Relaxed structures from a DFT study of CH3NHC adsorbed on Ir(111)

They can include metastable forms and reference structures, such as a clean host or a free molecule. Learned potentials proposed many of the starting structures, and made any amorphous part.

A slab (C2H4Ir96N), relaxed in rev-vdW-DF2 with the first 64 atoms held:
103
Lattice="10.9144 0 0 -5.4572 9.4522 0 0 0 30" pbc="T T F"
Ir 1.364 0.788 6
Ir 4.093 0.788 6
Ir 6.822 0.788 6
Ir 9.55 0.788 6
Ir 0 3.151 6
Ir 2.729 3.151 6
Ir 5.457 3.151 6
Ir 8.186 3.151 6
Ir -1.364 5.514 6
Ir 1.364 5.514 6
Ir 4.093 5.514 6
Ir 6.822 5.514 6
Ir -2.729 7.877 6
Ir 0 7.877 6
Ir 2.729 7.877 6
Ir 5.457 7.877 6
Ir 0 0 8.228
Ir 2.729 0 8.228
Ir 5.457 0 8.228
Ir 8.186 0 8.228
Ir -1.364 2.363 8.228
Ir 1.364 2.363 8.228
Ir 4.093 2.363 8.228
Ir 6.822 2.363 8.228
Ir -2.729 4.726 8.228
Ir 0 4.726 8.228
Ir 2.729 4.726 8.228
Ir 5.457 4.726 8.228
Ir -4.093 7.089 8.228
Ir -1.364 7.089 8.228
Ir 1.364 7.089 8.228
Ir 4.093 7.089 8.228
Ir 0 1.575 10.456
Ir 2.729 1.575 10.456
Ir 5.457 1.575 10.456
Ir 8.186 1.575 10.456
Ir -1.364 3.938 10.456
Ir 1.364 3.938 10.456
Ir 4.093 3.938 10.456
Ir 6.822 3.938 10.456
Ir -2.729 6.301 10.456
Ir 0 6.301 10.456
Ir 2.729 6.301 10.456
Ir 5.457 6.301 10.456
Ir -4.093 8.665 10.456
Ir -1.364 8.665 10.456
Ir 1.364 8.665 10.456
Ir 4.093 8.665 10.456
Ir 1.364 0.788 12.684
Ir 4.093 0.788 12.684
Ir 6.822 0.788 12.684
Ir 9.55 0.788 12.684
Ir 0 3.151 12.684
Ir 2.729 3.151 12.684
Ir 5.457 3.151 12.684
Ir 8.186 3.151 12.684
Ir -1.364 5.514 12.684
Ir 1.364 5.514 12.684
Ir 4.093 5.514 12.684
Ir 6.822 5.514 12.684
Ir -2.729 7.877 12.684
Ir 0 7.877 12.684
Ir 2.729 7.877 12.684
Ir 5.457 7.877 12.684
Ir 0.015 0.008 14.913
Ir 2.728 0.003 14.899
Ir -1.355 2.367 14.899
Ir 1.366 2.363 14.889
Ir 4.087 2.359 14.903
Ir 6.823 2.359 14.906
Ir -2.727 4.726 14.899
Ir -0.001 4.717 14.896
Ir 2.727 4.708 14.915
Ir 5.456 4.721 14.897
Ir -4.088 7.09 14.896
Ir -1.36 7.09 14.907
Ir 1.369 7.083 14.898
Ir 4.094 7.087 14.9
Ir 0.004 9.449 14.897
Ir 2.735 9.45 14.898
Ir -0.03 1.55 17.147
Ir 5.474 1.564 17.088
Ir 8.201 1.562 17.082
Ir 4.142 3.949 17.081
Ir 6.832 3.933 17.083
Ir -1.392 3.954 17.08
Ir -2.72 6.295 17.084
Ir 0.019 6.294 17.084
Ir 2.738 6.297 17.084
Ir 5.467 6.295 17.082
Ir -4.079 8.618 17.081
Ir -1.348 8.656 17.087
Ir 1.379 8.656 17.081
Ir 4.103 8.657 17.085
Ir 2.795 1.536 17.167
Ir 1.369 3.975 17.167
C 1.466 2.358 18.409
N 1.376 2.323 19.75
H 0.645 2.883 20.186
H 1.889 0.353 20.322
H 3.218 1.544 20.407
C 2.141 1.397 20.576
H 1.904 1.585 21.629

A slab (C2H4Ir96N), relaxed in rev-vdW-DF2 with the first 64 atoms held:
103
Lattice="10.9144 0 0 -5.4572 9.4522 0 0 0 30" pbc="T T F"
Ir 1.364 0.788 6
Ir 4.093 0.788 6
Ir 6.822 0.788 6
Ir 9.55 0.788 6
Ir 0 3.151 6
Ir 2.729 3.151 6
Ir 5.457 3.151 6
Ir 8.186 3.151 6
Ir -1.364 5.514 6
Ir 1.364 5.514 6
Ir 4.093 5.514 6
Ir 6.822 5.514 6
Ir -2.729 7.877 6
Ir 0 7.877 6
Ir 2.729 7.877 6
Ir 5.457 7.877 6
Ir 0 0 8.228
Ir 2.729 0 8.228
Ir 5.457 0 8.228
Ir 8.186 0 8.228
Ir -1.364 2.363 8.228
Ir 1.364 2.363 8.228
Ir 4.093 2.363 8.228
Ir 6.822 2.363 8.228
Ir -2.729 4.726 8.228
Ir 0 4.726 8.228
Ir 2.729 4.726 8.228
Ir 5.457 4.726 8.228
Ir -4.093 7.089 8.228
Ir -1.364 7.089 8.228
Ir 1.364 7.089 8.228
Ir 4.093 7.089 8.228
Ir 0 1.575 10.456
Ir 2.729 1.575 10.456
Ir 5.457 1.575 10.456
Ir 8.186 1.575 10.456
Ir -1.364 3.938 10.456
Ir 1.364 3.938 10.456
Ir 4.093 3.938 10.456
Ir 6.822 3.938 10.456
Ir -2.729 6.301 10.456
Ir 0 6.301 10.456
Ir 2.729 6.301 10.456
Ir 5.457 6.301 10.456
Ir -4.093 8.665 10.456
Ir -1.364 8.665 10.456
Ir 1.364 8.665 10.456
Ir 4.093 8.665 10.456
Ir 1.364 0.788 12.684
Ir 4.093 0.788 12.684
Ir 6.822 0.788 12.684
Ir 9.55 0.788 12.684
Ir 0 3.151 12.684
Ir 2.729 3.151 12.684
Ir 5.457 3.151 12.684
Ir 8.186 3.151 12.684
Ir -1.364 5.514 12.684
Ir 1.364 5.514 12.684
Ir 4.093 5.514 12.684
Ir 6.822 5.514 12.684
Ir -2.729 7.877 12.684
Ir 0 7.877 12.684
Ir 2.729 7.877 12.684
Ir 5.457 7.877 12.684
Ir 0.003 0.01 14.909
Ir 8.197 0.009 14.912
Ir -1.361 2.358 14.899
Ir 1.363 2.355 14.898
Ir 4.095 2.355 14.91
Ir 6.827 2.361 14.898
Ir -2.723 4.716 14.902
Ir 0.003 4.713 14.905
Ir 2.731 4.714 14.899
Ir 5.46 4.716 14.901
Ir -4.091 7.087 14.904
Ir -1.36 7.086 14.896
Ir 1.371 7.088 14.901
Ir 4.097 7.095 14.902
Ir -2.726 9.449 14.899
Ir 0.01 9.45 14.9
Ir 2.733 1.563 17.085
Ir 5.479 1.559 17.083
Ir 1.382 3.93 17.078
Ir 4.103 3.926 17.084
Ir 6.823 3.934 17.079
Ir -1.356 3.981 17.088
Ir -2.716 6.295 17.08
Ir 0.019 6.294 17.083
Ir 2.74 6.281 17.083
Ir 5.47 6.281 17.081
Ir -4.062 8.637 17.09
Ir 1.361 8.639 17.085
Ir 4.108 8.601 17.086
Ir -1.351 8.656 17.082
Ir 0.044 1.551 17.204
Ir 8.172 1.557 17.201
C 9.563 1.518 18.593
N 9.546 1.526 19.908
H 7.544 0.997 20.213
H -0.472 1.566 20.395
C 8.323 1.592 20.708
H 7.971 2.632 20.794
H 8.525 1.185 21.706

A slab (C2H4Ir96N), relaxed in rev-vdW-DF2 with the first 64 atoms held:
103
Lattice="10.9144 0 0 -5.4572 9.4522 0 0 0 30" pbc="T T F"
Ir 1.364 0.788 6
Ir 4.093 0.788 6
Ir 6.822 0.788 6
Ir 9.55 0.788 6
Ir 0 3.151 6
Ir 2.729 3.151 6
Ir 5.457 3.151 6
Ir 8.186 3.151 6
Ir -1.364 5.514 6
Ir 1.364 5.514 6
Ir 4.093 5.514 6
Ir 6.822 5.514 6
Ir -2.729 7.877 6
Ir 0 7.877 6
Ir 2.729 7.877 6
Ir 5.457 7.877 6
Ir 0 0 8.228
Ir 2.729 0 8.228
Ir 5.457 0 8.228
Ir 8.186 0 8.228
Ir -1.364 2.363 8.228
Ir 1.364 2.363 8.228
Ir 4.093 2.363 8.228
Ir 6.822 2.363 8.228
Ir -2.729 4.726 8.228
Ir 0 4.726 8.228
Ir 2.729 4.726 8.228
Ir 5.457 4.726 8.228
Ir -4.093 7.089 8.228
Ir -1.364 7.089 8.228
Ir 1.364 7.089 8.228
Ir 4.093 7.089 8.228
Ir 0 1.575 10.456
Ir 2.729 1.575 10.456
Ir 5.457 1.575 10.456
Ir 8.186 1.575 10.456
Ir -1.364 3.938 10.456
Ir 1.364 3.938 10.456
Ir 4.093 3.938 10.456
Ir 6.822 3.938 10.456
Ir -2.729 6.301 10.456
Ir 0 6.301 10.456
Ir 2.729 6.301 10.456
Ir 5.457 6.301 10.456
Ir -4.093 8.665 10.456
Ir -1.364 8.665 10.456
Ir 1.364 8.665 10.456
Ir 4.093 8.665 10.456
Ir 1.364 0.788 12.684
Ir 4.093 0.788 12.684
Ir 6.822 0.788 12.684
Ir 9.55 0.788 12.684
Ir 0 3.151 12.684
Ir 2.729 3.151 12.684
Ir 5.457 3.151 12.684
Ir 8.186 3.151 12.684
Ir -1.364 5.514 12.684
Ir 1.364 5.514 12.684
Ir 4.093 5.514 12.684
Ir 6.822 5.514 12.684
Ir -2.729 7.877 12.684
Ir 0 7.877 12.684
Ir 2.729 7.877 12.684
Ir 5.457 7.877 12.684
Ir 8.189 -0.001 14.898
Ir -1.359 2.363 14.908
Ir 1.369 2.356 14.898
Ir 4.093 2.36 14.901
Ir 6.826 2.362 14.897
Ir -2.73 4.727 14.895
Ir 0.004 4.723 14.897
Ir 2.735 4.724 14.898
Ir 5.473 4.729 14.908
Ir -4.09 7.088 14.889
Ir -1.373 7.082 14.907
Ir 1.366 7.085 14.905
Ir 4.107 7.089 14.905
Ir -2.729 9.434 14.914
Ir -0.002 9.447 14.897
Ir 5.457 9.442 14.896
Ir 0.018 1.57 17.084
Ir 2.739 1.572 17.085
Ir 5.468 1.569 17.083
Ir 8.195 1.568 17.084
Ir -1.35 3.932 17.088
Ir 1.379 3.93 17.082
Ir 4.104 3.932 17.084
Ir 6.836 3.892 17.08
Ir 0.016 6.289 17.087
Ir 2.743 6.288 17.083
Ir 5.43 6.275 17.146
Ir -1.315 8.674 17.08
Ir 1.375 8.658 17.083
Ir 4.065 8.68 17.08
Ir -2.669 6.263 17.171
Ir -4.087 8.706 17.166
C -3.998 7.141 18.414
N 6.821 7.077 19.752
H 5.474 8.64 20.121
H 7.139 6.221 20.205
C -4.551 8.184 20.582
H -3.772 8.957 20.675
H 6.104 7.8 21.576

A slab (C2H4Ir96N), relaxed in rev-vdW-DF2 with the first 64 atoms held:
103
Lattice="10.9144 0 0 -5.4572 9.4522 0 0 0 30" pbc="T T F"
Ir 1.364 0.788 6
Ir 4.093 0.788 6
Ir 6.822 0.788 6
Ir 9.55 0.788 6
Ir 0 3.151 6
Ir 2.729 3.151 6
Ir 5.457 3.151 6
Ir 8.186 3.151 6
Ir -1.364 5.514 6
Ir 1.364 5.514 6
Ir 4.093 5.514 6
Ir 6.822 5.514 6
Ir -2.729 7.877 6
Ir 0 7.877 6
Ir 2.729 7.877 6
Ir 5.457 7.877 6
Ir 0 0 8.228
Ir 2.729 0 8.228
Ir 5.457 0 8.228
Ir 8.186 0 8.228
Ir -1.364 2.363 8.228
Ir 1.364 2.363 8.228
Ir 4.093 2.363 8.228
Ir 6.822 2.363 8.228
Ir -2.729 4.726 8.228
Ir 0 4.726 8.228
Ir 2.729 4.726 8.228
Ir 5.457 4.726 8.228
Ir -4.093 7.089 8.228
Ir -1.364 7.089 8.228
Ir 1.364 7.089 8.228
Ir 4.093 7.089 8.228
Ir 0 1.575 10.456
Ir 2.729 1.575 10.456
Ir 5.457 1.575 10.456
Ir 8.186 1.575 10.456
Ir -1.364 3.938 10.456
Ir 1.364 3.938 10.456
Ir 4.093 3.938 10.456
Ir 6.822 3.938 10.456
Ir -2.729 6.301 10.456
Ir 0 6.301 10.456
Ir 2.729 6.301 10.456
Ir 5.457 6.301 10.456
Ir -4.093 8.665 10.456
Ir -1.364 8.665 10.456
Ir 1.364 8.665 10.456
Ir 4.093 8.665 10.456
Ir 1.364 0.788 12.684
Ir 4.093 0.788 12.684
Ir 6.822 0.788 12.684
Ir 9.55 0.788 12.684
Ir 0 3.151 12.684
Ir 2.729 3.151 12.684
Ir 5.457 3.151 12.684
Ir 8.186 3.151 12.684
Ir -1.364 5.514 12.684
Ir 1.364 5.514 12.684
Ir 4.093 5.514 12.684
Ir 6.822 5.514 12.684
Ir -2.729 7.877 12.684
Ir 0 7.877 12.684
Ir 2.729 7.877 12.684
Ir 5.457 7.877 12.684
Ir 0.003 0.003 14.893
Ir 2.725 0.001 14.902
Ir 5.457 0.001 14.894
Ir 8.192 0.002 14.898
Ir -1.349 2.358 14.906
Ir 1.362 2.364 14.906
Ir 4.091 2.365 14.902
Ir 6.829 2.365 14.896
Ir -2.706 4.713 14.942
Ir 0.01 4.715 14.907
Ir 2.724 4.72 14.897
Ir 5.456 4.729 14.9
Ir -1.363 7.083 14.896
Ir 1.366 7.083 14.898
Ir 4.091 7.089 14.898
Ir 6.818 7.088 14.899
Ir 2.785 1.542 17.087
Ir 5.468 1.573 17.081
Ir 8.148 1.552 17.08
Ir 4.086 3.942 17.08
Ir 6.794 3.938 17.084
Ir -2.742 6.325 17.083
Ir 0.002 6.346 17.075
Ir 2.726 6.294 17.078
Ir 5.45 6.307 17.079
Ir -4.101 8.671 17.079
Ir -1.358 8.657 17.08
Ir 1.375 8.659 17.08
Ir 4.099 8.671 17.078
Ir 0.016 1.517 17.19
Ir -1.463 3.994 17.194
Ir 1.427 3.953 17.198
C 0.094 3.098 18.372
N -0.791 3.564 19.335
H -1.417 2.845 19.713
H 0.161 5.386 19.745
C -0.457 4.648 20.273
H -1.387 5.118 20.613
H 0.103 4.237 21.127

A slab (C2H4Ir96N), relaxed in rev-vdW-DF2 with the first 64 atoms held:
103
Lattice="10.9144 0 0 -5.4572 9.4522 0 0 0 30" pbc="T T F"
Ir 1.364 0.788 6
Ir 4.093 0.788 6
Ir 6.822 0.788 6
Ir 9.55 0.788 6
Ir 0 3.151 6
Ir 2.729 3.151 6
Ir 5.457 3.151 6
Ir 8.186 3.151 6
Ir -1.364 5.514 6
Ir 1.364 5.514 6
Ir 4.093 5.514 6
Ir 6.822 5.514 6
Ir -2.729 7.877 6
Ir 0 7.877 6
Ir 2.729 7.877 6
Ir 5.457 7.877 6
Ir 0 0 8.228
Ir 2.729 0 8.228
Ir 5.457 0 8.228
Ir 8.186 0 8.228
Ir -1.364 2.363 8.228
Ir 1.364 2.363 8.228
Ir 4.093 2.363 8.228
Ir 6.822 2.363 8.228
Ir -2.729 4.726 8.228
Ir 0 4.726 8.228
Ir 2.729 4.726 8.228
Ir 5.457 4.726 8.228
Ir -4.093 7.089 8.228
Ir -1.364 7.089 8.228
Ir 1.364 7.089 8.228
Ir 4.093 7.089 8.228
Ir 0 1.575 10.456
Ir 2.729 1.575 10.456
Ir 5.457 1.575 10.456
Ir 8.186 1.575 10.456
Ir -1.364 3.938 10.456
Ir 1.364 3.938 10.456
Ir 4.093 3.938 10.456
Ir 6.822 3.938 10.456
Ir -2.729 6.301 10.456
Ir 0 6.301 10.456
Ir 2.729 6.301 10.456
Ir 5.457 6.301 10.456
Ir -4.093 8.665 10.456
Ir -1.364 8.665 10.456
Ir 1.364 8.665 10.456
Ir 4.093 8.665 10.456
Ir 1.364 0.788 12.684
Ir 4.093 0.788 12.684
Ir 6.822 0.788 12.684
Ir 9.55 0.788 12.684
Ir 0 3.151 12.684
Ir 2.729 3.151 12.684
Ir 5.457 3.151 12.684
Ir 8.186 3.151 12.684
Ir -1.364 5.514 12.684
Ir 1.364 5.514 12.684
Ir 4.093 5.514 12.684
Ir 6.822 5.514 12.684
Ir -2.729 7.877 12.684
Ir 0 7.877 12.684
Ir 2.729 7.877 12.684
Ir 5.457 7.877 12.684
Ir 0.006 0.005 14.903
Ir 2.727 0.002 14.902
Ir 8.194 0.001 14.9
Ir -1.349 2.358 14.908
Ir 1.366 2.362 14.902
Ir 4.09 2.363 14.902
Ir 6.826 2.363 14.902
Ir -2.72 4.721 14.904
Ir 0.011 4.715 14.907
Ir 2.728 4.718 14.902
Ir 5.452 4.728 14.9
Ir -1.363 7.085 14.902
Ir 1.367 7.082 14.9
Ir 4.09 7.091 14.907
Ir 6.817 7.092 14.901
Ir 0.003 9.45 14.897
Ir 2.785 1.542 17.089
Ir 5.47 1.572 17.082
Ir 8.169 1.565 17.087
Ir 4.108 3.936 17.079
Ir 6.818 3.938 17.082
Ir -1.406 3.962 17.09
Ir -2.73 6.304 17.083
Ir 0.001 6.32 17.087
Ir 2.727 6.288 17.085
Ir 5.458 6.301 17.083
Ir -4.084 8.653 17.079
Ir -1.355 8.655 17.082
Ir 1.379 8.656 17.081
Ir 4.104 8.672 17.085
Ir -0.013 1.558 17.201
Ir 1.373 3.957 17.193
C 0.565 2.828 18.592
N 0.525 2.882 19.906
H 2.065 4.247 20.322
H 0.022 2.144 20.4
H 0.416 4.887 20.573
C 1.059 4 20.685
H 1.105 3.707 21.74
